Relaxed surfaces of Ag3Al10Si4Na4 (I4/mmm)

Miller indices refer to the conventional cell with roughly a = 4.2 Å, c = 47.8 Å. A slab's termination, or an adsorbate's site, needn't be the most stable one. Unless it was free, the lattice is the bulk crystal's, which may come from another functional.

A (001) slab (3 Ag, 10 Al, 4 Na and 4 Si atoms), relaxed in r2SCAN with the first 11 atoms held:
21
Lattice="4.1361 0 0 0 4.1361 0 0 0 36.9836" pbc="T T F"
Al 2.068 0 13.261
Al 0 2.068 13.261
Ag 2.068 2.068 14.842
Al 2.068 0 16.423
Al 0 2.068 16.423
Ag 0 0 18.026
Al 2.068 0 19.613
Al 0 2.068 19.613
Si 2.068 2.068 21.156
Na 0 0 22.275
Na 2.068 2.068 24.291
Na 0 0 7.487
Si 2.068 2.068 8.538
Al 2.068 0 10.094
Al 0 2.068 10.094
Ag 0 0 11.674
Si 0 0 25.418
Al 2.068 0 26.935
Al 0 2.068 26.935
Si 2.068 2.068 28.467
Na 0 0 29.519
